Relaxed structures: Pnma YF3(010) on P63/mmc BN(0001)

2 cells of YF3(010) on 10 of BN(0001), with [001] along [1-100]; the film is strained by −0.1% and −1.8% in the plane and +0.9% along its normal. The learned potential PET-MAD placed the film on the substrate, for up to three pairs of terminations. DFT then relaxed up to 6 Å on each side of the interface, with the rest of the substrate held and the rest of the film rigid, and the same atoms of each slab alone.

The strained slab of Pnma YF3(010) alone (72 F and 24 Y atoms), relaxed in r2SCAN+rVV10:
96
Lattice="0 4.3341 0 -12.5114 0 0 0 0 33.6" pbc="T T F"
F -8.04 0.09 6.896
F -1.785 0.09 6.896
F -11.168 1.074 6.896
F -4.912 1.074 6.896
F -7.174 2.111 8.12
F -0.919 2.111 8.12
F -10.302 3.388 8.119
F -4.047 3.388 8.119
Y -9.377 1.332 8.165
Y -3.121 1.332 8.165
Y -12.504 4.167 8.165
Y -6.249 4.167 8.165
F -8.082 0.056 9.489
F -1.827 0.055 9.489
F -11.209 1.109 9.49
F -4.953 1.109 9.49
F -9.136 2.198 10.32
F -2.881 2.199 10.32
F -12.264 3.3 10.319
F -6.008 3.3 10.319
F -6.912 1.291 11.632
F -0.656 1.291 11.633
Y -10.985 1.936 11.627
Y -4.729 1.936 11.627
Y -7.857 3.563 11.627
Y -1.601 3.563 11.627
F -10.04 4.208 11.633
F -3.784 4.208 11.633
F -9.122 2.181 12.915
F -2.866 2.181 12.915
F -12.252 3.32 12.911
F -5.997 3.32 12.911
F -8.081 0.007 13.79
F -1.825 0.007 13.79
F -11.212 1.15 13.787
F -4.956 1.15 13.787
Y -9.346 1.401 15.075
Y -3.09 1.401 15.075
F -7.163 2.032 15.074
F -0.907 2.032 15.074
F -10.29 3.462 15.074
F -4.034 3.462 15.074
Y -12.47 4.084 15.075
Y -6.214 4.084 15.075
F -8.082 0.01 16.363
F -1.826 0.01 16.363
F -11.212 1.15 16.363
F -4.957 1.15 16.363
F -9.12 2.18 17.237
F -2.865 2.18 17.237
F -12.253 3.321 17.238
F -5.997 3.321 17.238
F -6.914 1.298 18.525
F -0.658 1.298 18.525
Y -10.988 1.93 18.524
Y -4.732 1.93 18.524
Y -7.864 3.582 18.525
Y -1.608 3.582 18.525
F -10.044 4.202 18.526
F -3.788 4.202 18.526
F -9.122 2.181 19.814
F -2.866 2.181 19.814
F -12.252 3.32 19.81
F -5.997 3.32 19.81
F -8.081 0.007 20.689
F -1.825 0.007 20.689
F -11.212 1.15 20.686
F -4.956 1.15 20.686
Y -9.347 1.401 21.983
Y -3.091 1.401 21.983
F -7.162 2.033 21.969
F -0.906 2.033 21.969
F -10.29 3.46 21.974
F -4.035 3.46 21.974
Y -12.475 4.093 21.982
Y -6.219 4.093 21.982
F -8.07 0.025 23.285
F -1.814 0.025 23.285
F -11.197 1.133 23.283
F -4.941 1.133 23.283
F -9.124 2.221 24.125
F -2.868 2.221 24.125
F -12.251 3.279 24.125
F -5.995 3.279 24.125
Y -10.964 1.994 25.45
Y -4.708 1.994 25.45
F -6.905 1.223 25.499
F -0.649 1.223 25.499
Y -7.836 3.505 25.451
Y -1.58 3.505 25.451
F -10.033 4.275 25.493
F -3.778 4.275 25.493
F -9.17 2.248 26.727
F -2.914 2.248 26.727
F -12.302 3.244 26.731
F -6.046 3.244 26.731
